Relaxed crystal structures

InAlBi2 (I-42d), relaxed in r2SCAN+rVV10:
{"group": "I-42d", "cell": {"a": 6.528, "c": 13.021}, "sites": [["In", "4a", 0, 0, 0], ["Al", "4b", 0, 0, 0.5], ["Bi", "8d", 0.2706, 0.25, 0.125]]}

Pt6InAl (P4/mmm), relaxed in r2SCAN+rVV10:
{"group": "P4/mmm", "cell": {"a": 3.94, "c": 7.875}, "sites": [["Al", "1a", 0, 0, 0], ["In", "1b", 0, 0, 0.5], ["Pt", "1c", 0.5, 0.5, 0], ["Pt", "1d", 0.5, 0.5, 0.5], ["Pt", "4i", 0, 0.5, 0.2381]]}

Rh2InAl (Fm-3m), relaxed in r2SCAN+rVV10:
{"group": "Fm-3m", "cell": {"a": 6.185}, "sites": [["Al", "4a", 0, 0, 0], ["In", "4b", 0.5, 0.5, 0.5], ["Rh", "8c", 0.25, 0.25, 0.25]]}

Rh4In3Bi (Im-3m), relaxed in r2SCAN+rVV10:
{"group": "Im-3m", "cell": {"a": 6.486}, "sites": [["Bi", "2a", 0, 0, 0], ["In", "6b", 0, 0.5, 0.5], ["Rh", "8c", 0.25, 0.25, 0.25]]}

Pd4InAl (Pmc21), relaxed in r2SCAN+rVV10:
{"group": "Pmc2_1", "cell": {"a": 4.13, "b": 8.045, "c": 5.522}, "sites": [["Al", "2a", 0, 0.8527, 0.297], ["Pd", "2a", 0, 0.8341, 0.8326], ["Pd", "2a", 0, 0.472, 0.9089], ["In", "2b", 0.5, 0.645, 0.67], ["Pd", "2b", 0.5, 0.698, 0.1542], ["Pd", "2b", 0.5, 0.034, 0.0253]]}

Rh3InBi2 (P6/mmm), relaxed in r2SCAN+rVV10:
{"group": "P6/mmm", "cell": {"a": 5.66, "c": 4.451}, "sites": [["In", "1a", 0, 0, 0], ["Bi", "2d", "1/3", "2/3", 0.5], ["Rh", "3f", 0.5, 0, 0]]}

RhIn13Bi13 (R3), relaxed in r2SCAN+rVV10:
{"group": "R3", "cell": {"a": 17.024, "c": 11.705}, "sites": [["Rh", "3a", 0, 0, -0.1027], ["In", "3a", 0, 0, 0.1264], ["In", "9b", 0.9419, 0.1247, 0.9263], ["In", "9b", 0.0747, 0.3106, 0.2511], ["In", "9b", 0.316, 0.2389, 0.2633], ["In", "9b", 0.1705, 0.6202, 0.2377], ["Bi", "3a", 0, 0, 0.4428], ["Bi", "9b", 0.0814, 0.3077, 0.4989], ["Bi", "9b", 0.3063, 0.2297, 0.5095], ["Bi", "9b", 0.1543, 0.61, 0.4891], ["Bi", "9b", 0.6077, 0.4637, 0.5077]]}

Rh2InAl (P4/mmm), relaxed in r2SCAN+rVV10:
{"group": "P4/mmm", "cell": {"a": 2.992, "c": 6.57}, "sites": [["Rh", "2g", 0, 0, 0.276], ["In", "1c", 0.5, 0.5, 0], ["Al", "1d", 0.5, 0.5, 0.5]]}

Rh5In4Al (Cmmm), relaxed in r2SCAN+rVV10:
{"group": "Cmmm", "cell": {"a": 4.491, "b": 22.431, "c": 3.113}, "sites": [["Al", "2a", 0, 0, 0], ["Rh", "2c", 0.5, 0, 0.5], ["In", "4i", 0, 0.4013, 0], ["In", "4i", 0, 0.1976, 0], ["Rh", "4j", 0, 0.0915, 0.5], ["Rh", "4j", 0, 0.3001, 0.5]]}

Rh3In2Al (Cmmm), relaxed in r2SCAN+rVV10:
{"group": "Cmmm", "cell": {"a": 4.466, "b": 13.383, "c": 3.069}, "sites": [["Al", "2a", 0, 0, 0], ["Rh", "2c", 0.5, 0, 0.5], ["In", "4i", 0, 0.3314, 0], ["Rh", "4j", 0, 0.1533, 0.5]]}

Rh3In2Al (P2/m), relaxed in r2SCAN:
{"group": "P2/m", "cell": {"a": 4.492, "b": 3.066, "c": 7.012, "beta": 106.25}, "sites": [["Al", "1a", 0, 0, 0], ["Rh", "1e", 0.5, 0.5, 0], ["In", "2m", 0.3365, 0, 0.663], ["Rh", "2n", 0.1465, 0.5, 0.3059]]}

Rh4In3Al (P2/m), relaxed in r2SCAN:
{"group": "P2/m", "cell": {"a": 4.514, "b": 3.086, "c": 9.043, "beta": 93.25}, "sites": [["Al", "1a", 0, 0, 0], ["Rh", "1e", 0.5, 0.5, 0], ["In", "2m", 0.5135, 0, 0.2473], ["Rh", "2n", 0.015, 0.5, 0.2286], ["In", "1c", 0, 0, 0.5], ["Rh", "1h", 0.5, 0.5, 0.5]]}

Rh5In4Al (P2/m), relaxed in r2SCAN:
{"group": "P2/m", "cell": {"a": 4.526, "b": 3.103, "c": 11.412, "beta": 98.42}, "sites": [["Al", "1a", 0, 0, 0], ["Rh", "1e", 0.5, 0.5, 0], ["In", "2m", 0.4157, 0, 0.8029], ["In", "2m", 0.1876, 0, 0.3957], ["Rh", "2n", 0.0755, 0.5, 0.1822], ["Rh", "2n", 0.3118, 0.5, 0.6016]]}

Pd5InAl2 (Pbam), relaxed in r2SCAN+rVV10:
{"group": "Pbam", "cell": {"a": 5.512, "b": 10.879, "c": 4.015}, "sites": [["In", "2a", 0, 0, 0], ["Pd", "2c", 0, 0.5, 0], ["Al", "4h", 0.3237, 0.1449, 0.5], ["Pd", "4g", 0.0657, 0.2418, 0], ["Pd", "4h", 0.2835, 0.3832, 0.5]]}

Pd4InAl (P4/nmm), relaxed in r2SCAN+rVV10:
{"group": "P4/nmm", "origin": 1, "cell": {"a": 4.079, "c": 10.942}, "sites": [["Pd", "2a", 0, 0, 0], ["In", "2c", 0, 0.5, 0.1719], ["Pd", "2c", 0, 0.5, 0.8253], ["Pd", "4f", 0, 0, 0.3571], ["Al", "2c", 0, 0.5, 0.5036]]}

Pd4InAl (P21/m), relaxed in r2SCAN+rVV10:
{"group": "P2_1/m", "cell": {"a": 5.55, "b": 4.088, "c": 8.094, "beta": 93.23}, "sites": [["Al", "2e", 0.3068, 0.25, 0.1018], ["In", "2e", 0.8192, 0.25, 0.3973], ["Pd", "2e", 0.8355, 0.25, 0.0632], ["Pd", "2e", 0.3441, 0.25, 0.4189], ["Pd", "2e", 0.9361, 0.25, 0.7365], ["Pd", "2e", 0.447, 0.25, 0.796]]}

Pd4InAl (Pmn21), relaxed in r2SCAN+rVV10:
{"group": "Pmn2_1", "cell": {"a": 4.115, "b": 5.553, "c": 8.042}, "sites": [["Al", "2a", 0, 0.0687, 0.102], ["In", "2a", 0, 0.5549, 0.3936], ["Pd", "2a", 0, 0.6158, 0.0661], ["Pd", "2a", 0, 0.0674, 0.4303], ["Pd", "2a", 0, 0.7009, 0.7134], ["Pd", "2a", 0, 0.1858, 0.7727]]}
